Relaxed structures: AuGa2 on In2AsP(110)

The contact is strained to fit the semiconductor's face, in one or more orientations, and the learned potential PET-MAD chose the terminations. DFT then relaxed each cell, with the semiconductor's middle held.

A periodic cell with two interfaces (As12Au14Ga28In24P12), relaxed in r2SCAN:
90
Lattice="4.2479 6.001 0 -4.2479 6.001 0 -2.1099 -2.8858 41.0055" pbc="T T T"
In 0 0.047 1.062
In 0 6.048 1.062
P -2.124 7.501 1.062
P 2.124 7.501 1.062
In -2.124 2.953 3.186
As 0 4.501 3.186
In -2.124 8.954 3.186
As 0 10.502 3.186
In 0 0.047 5.309
In 0 6.048 5.309
P -2.124 7.501 5.309
P 2.124 7.501 5.309
In -2.127 2.972 7.409
As -0.003 4.517 7.441
In -2.127 8.973 7.408
As -0.003 10.518 7.441
P -2.13 7.523 9.516
P 2.118 7.523 9.516
In -0.006 0.086 9.555
In -0.006 6.087 9.555
In -2.132 2.93 11.658
As -4.256 4.556 11.715
As -0.008 4.556 11.714
In -2.132 8.931 11.658
Ga -4.252 5.884 13.837
Ga -0.004 5.884 13.837
Au -2.128 1.374 13.938
Au -2.128 7.375 13.938
Ga -0.004 2.775 14.063
Ga -0.004 8.775 14.063
Au -4.25 4.377 16.105
Au -0.002 4.377 16.105
Ga -2.126 5.856 16.058
Ga 2.122 5.856 16.058
Ga -2.126 2.878 16.24
Ga -2.126 8.879 16.24
Au -2.121 1.285 18.343
Ga 0.003 2.838 18.323
Au -2.121 7.286 18.343
Ga 0.003 8.839 18.323
Ga -4.245 5.786 18.361
Ga 0.003 5.786 18.361
Ga -2.117 2.784 20.525
Au -4.241 4.279 20.526
Au 0.007 4.279 20.526
Ga -2.117 5.8 20.532
Ga 2.131 5.8 20.532
Ga -2.117 8.785 20.525
Au -2.113 1.299 22.718
Ga -4.237 2.858 22.738
Ga 0.011 2.858 22.738
Ga -4.236 5.796 22.692
Ga 0.011 5.796 22.691
Au -2.112 7.3 22.718
Ga -2.109 2.926 24.793
Ga -2.109 8.927 24.793
Ga -2.109 -0.104 25.02
Au -4.232 4.421 24.979
Au 0.016 4.421 24.979
Ga -2.109 5.897 25.02
Ga -4.232 2.825 27.004
Ga 0.015 2.826 27.004
Au -2.108 1.439 27.118
Au -2.108 7.44 27.118
Ga -4.231 5.941 27.256
Ga 0.016 5.941 27.256
In -2.106 3.146 29.296
In 2.142 3.146 29.296
P -4.23 4.668 29.307
P 0.018 4.668 29.307
As -2.107 1.638 31.448
As -2.107 7.639 31.448
In -4.231 6.093 31.457
In 0.017 6.093 31.457
In -2.108 3.171 33.579
In 2.14 3.171 33.579
P -4.232 4.626 33.575
P 0.016 4.626 33.575
As -2.11 1.615 35.696
In -4.234 6.068 35.696
In 0.014 6.068 35.696
As -2.11 7.616 35.696
In -2.11 3.162 37.82
In 2.138 3.162 37.82
P -4.234 4.616 37.82
P 0.014 4.616 37.82
As -2.11 1.615 39.944
In -4.234 6.068 39.944
In 0.014 6.068 39.944
As -2.11 7.616 39.944

A periodic cell with two interfaces (As21Au21Ga42In39P18), relaxed in r2SCAN:
141
Lattice="4.2479 6.001 0 -8.4958 6.001 0 -1.4558 3.9852 43.3612" pbc="T T T"
In -4.248 6.048 1.062
In 0 6.048 1.062
P -6.372 7.501 1.062
P -2.124 7.501 1.062
P 2.124 7.501 1.062
In -4.248 12.049 1.062
In -2.124 2.953 3.186
As -4.248 4.501 3.186
As 0 4.501 3.186
In -6.372 8.954 3.186
In -2.124 8.954 3.186
As -4.248 10.502 3.186
In -4.248 6.048 5.309
In 0 6.048 5.309
P -6.372 7.501 5.309
P -2.124 7.501 5.309
P 2.124 7.501 5.309
In -4.248 12.049 5.309
In -2.125 2.975 7.4
As -4.238 4.527 7.436
In -6.394 8.987 7.407
In -2.087 8.952 7.43
As -4.228 10.474 7.413
As -0.016 4.533 7.485
P 2.132 7.415 9.428
In -4.237 6.133 9.525
P -6.378 7.529 9.508
In -4.22 12.034 9.513
P -2.103 7.548 9.574
In -0.029 6.028 9.684
In -2.133 2.785 11.543
As -4.155 4.534 11.573
In -6.42 8.873 11.697
In -2.066 8.985 11.721
As -4.229 10.576 11.729
As -0.024 4.532 11.915
Ga -4.47 12.167 13.704
Ga -6.028 6.986 13.834
Au -3.896 5.492 13.938
Au 1.927 7.641 14.023
Ga -1.663 4.176 14.137
Ga -3.064 7.944 14.144
Ga -0.358 8.855 14.124
Ga 1.233 5.167 14.153
Au -5.23 9.494 14.267
Au -7.398 6.489 16.021
Ga -2.47 5.999 16.126
Ga -5.239 5.001 16.151
Ga 0.511 7.07 16.224
Ga -1.004 2.054 16.295
Au -0.251 4.583 16.288
Ga -6.706 8.991 16.298
Ga -3.777 9.996 16.308
Au -1.694 8.474 16.375
Au -3.843 5.531 18.333
Ga -5.997 6.983 18.297
Ga -4.502 12.038 18.302
Ga -1.688 4.045 18.424
Au -5.26 9.514 18.443
Ga 1.119 5.02 18.493
Au 1.864 7.514 18.504
Ga -3.143 8.028 18.496
Ga -0.267 8.999 18.476
Ga -2.405 6.031 20.532
Ga -0.991 11.032 20.527
Au -3.111 12.51 20.496
Ga 0.414 7.013 20.65
Ga -6.655 9.018 20.632
Ga -3.861 10.009 20.623
Au -0.313 4.502 20.665
Ga 3.255 8.003 20.681
Au -1.706 8.535 20.674
Au -3.786 5.504 22.689
Ga -5.949 6.986 22.721
Ga -4.53 12.021 22.682
Au 1.811 7.474 22.833
Ga -3.134 8.035 22.837
Ga -0.27 9.025 22.82
Ga -1.68 4 22.891
Ga 1.069 4.956 22.892
Au -5.272 9.53 22.854
Au -3.11 12.438 24.838
Ga -2.443 6.028 24.943
Ga -5.199 13.964 24.944
Ga 0.354 6.963 24.954
Au -1.696 8.559 24.973
Ga -6.679 8.991 25.046
Ga -0.897 11.052 24.986
Ga -3.92 9.977 25.105
Au -0.345 4.468 25.172
Au 1.82 7.481 26.98
Ga -6.028 6.82 27.086
Ga -3.113 8.155 27.112
Ga -0.219 9.153 27.104
Ga -4.514 11.93 27.062
Au -3.749 5.612 27.215
Au -5.349 9.462 27.283
Ga -7.473 10.956 27.387
Ga -1.639 4.158 27.547
As -1.476 8.497 29.329
In 0.627 6.834 29.537
As 2.82 8.54 29.51
In -3.519 12.948 29.502
In -3.585 6.74 29.699
As -5.603 8.494 29.654
In -1.479 10 31.552
In -1.423 4.007 31.717
P 0.674 5.494 31.728
In -5.681 10.09 31.707
P -3.553 11.517 31.657
P -3.569 5.385 31.824
As -1.468 8.496 33.743
In 0.661 6.963 33.826
As -5.684 8.508 33.815
In -3.533 12.929 33.804
As -5.672 14.455 33.824
In -3.58 6.94 33.859
In -1.443 4.029 35.927
In -5.697 10.042 35.936
In -1.456 10.015 35.902
P -7.824 11.493 35.933
P -3.566 11.484 35.931
P -3.576 5.468 35.952
In -3.58 6.938 38.052
In 0.668 6.938 38.052
As -5.704 8.486 38.052
As -1.456 8.486 38.052
In -3.58 12.939 38.052
As -5.704 14.487 38.052
In -1.456 4.032 40.176
P -3.58 5.486 40.176
In -5.704 10.033 40.176
In -1.456 10.033 40.176
P -7.828 11.487 40.176
P -3.58 11.487 40.176
In -3.58 6.938 42.299
In 0.668 6.938 42.299
As -5.704 8.486 42.299
As -1.456 8.486 42.299
In -3.58 12.939 42.299
As -5.704 14.487 42.299

A periodic cell with two interfaces (As21Au16Ga36In39P18), relaxed in r2SCAN:
130
Lattice="0 6.001 0 -12.7437 0 0 6.3491 3.0121 41.5288" pbc="T T T"
P -10.62 1.5 1.062
P -6.372 1.5 1.062
P -2.124 1.5 1.062
In -8.496 6.048 1.062
In -4.248 6.048 1.062
In 0 6.048 1.062
In -10.62 2.953 3.186
In -6.372 2.953 3.186
In -2.124 2.953 3.186
As -8.496 4.501 3.186
As -4.248 4.501 3.186
As 0 4.501 3.186
P -10.62 1.5 5.309
P -6.372 1.5 5.309
P -2.124 1.5 5.309
In -8.496 6.048 5.309
In -4.248 6.048 5.309
In 0 6.048 5.309
In -10.633 2.959 7.428
In -6.375 2.987 7.405
In -2.118 2.957 7.418
As -8.511 4.522 7.447
As -4.245 4.506 7.45
As 0.002 4.506 7.455
P -2.102 1.403 9.472
P -6.362 1.55 9.525
In -8.51 6.156 9.528
P -10.662 1.547 9.578
In 0.031 5.986 9.637
In -4.276 6.057 9.584
In -2.139 2.837 11.548
As -8.497 4.593 11.605
In -6.441 2.908 11.701
As -4.247 4.415 11.675
In -10.568 2.929 11.758
As -0.037 4.435 11.817
Ga -2.617 1.57 13.896
Ga -3.507 5.169 13.865
Ga -8.452 5.471 13.875
Ga -0.785 5.562 13.904
Ga -9.757 1.734 13.992
Ga -7.004 1.683 13.976
Au -2.04 3.573 15.343
Au 1.137 6.509 15.3
Au -5.082 6.576 15.261
Au -8.33 3.496 15.414
Ga -0.479 1.979 16.701
Ga -9.969 5.009 16.684
Ga -6.673 5.029 16.662
Ga -9.935 1.922 16.75
Ga -6.717 1.95 16.761
Ga -3.487 1.947 16.777
Ga -0.365 4.979 16.753
Ga -3.637 5.051 16.81
Au -5.132 3.442 18.212
Au 1.201 3.434 18.16
Au -8.324 6.42 18.21
Au -1.941 6.439 18.314
Ga -6.721 1.914 19.689
Ga -3.566 1.944 19.745
Ga 2.793 1.933 19.657
Ga -0.341 1.96 19.729
Ga -0.345 4.914 19.721
Ga 2.802 4.946 19.665
Ga -6.71 4.963 19.683
Ga -3.581 4.935 19.753
Au -8.316 3.445 21.096
Au -1.953 3.423 21.198
Au 1.24 6.446 21.201
Au -5.172 6.44 21.251
Ga 2.733 2.058 22.598
Ga -0.35 4.958 22.646
Ga 2.888 4.956 22.634
Ga -6.735 1.99 22.653
Ga -3.597 2.016 22.725
Ga -0.302 2.036 22.745
Ga -3.556 4.933 22.656
Ga -6.854 4.988 22.706
Au -1.956 6.507 23.996
Au -5.232 3.521 24.102
Au 1.288 3.584 24.142
Au -8.41 6.585 24.063
Ga -3.383 4.743 25.414
Ga -0.631 4.694 25.432
Ga 2.866 2.183 25.54
Ga -2.075 2.481 25.533
Ga -7.152 2.565 25.5
Ga 3.773 4.579 25.511
In -4.198 5.938 27.647
As -6.41 7.444 27.591
In -0.068 5.917 27.708
As 2.124 7.426 27.728
As -2.126 7.6 27.801
In 4.231 5.846 27.861
In -6.347 2.996 29.767
In 2.093 3.063 29.822
P -4.295 4.556 29.828
In -2.142 3.164 29.875
P 4.264 4.414 29.941
P 0.006 4.559 29.885
As -6.382 7.512 31.946
In -4.27 5.968 31.978
In -0.015 5.993 32.008
In 4.242 5.959 32.001
As -2.149 7.531 31.956
As 2.117 7.512 31.955
In -6.385 3.056 34.083
In -2.146 3.053 34.093
In 2.105 3.057 34.088
P -4.264 4.512 34.097
P -0.022 4.508 34.105
P 4.232 4.505 34.113
In -4.271 5.965 36.22
In -0.023 5.965 36.22
In 4.225 5.965 36.22
As -6.395 7.513 36.22
As -2.147 7.513 36.22
As 2.101 7.513 36.22
In -6.395 3.059 38.343
In -2.147 3.059 38.343
In 2.101 3.059 38.343
P -4.271 4.512 38.343
P -0.023 4.512 38.343
P 4.225 4.512 38.343
In -4.271 5.965 40.467
In -0.023 5.965 40.467
In 4.225 5.965 40.467
As -6.395 7.513 40.467
As -2.147 7.513 40.467
As 2.101 7.513 40.467
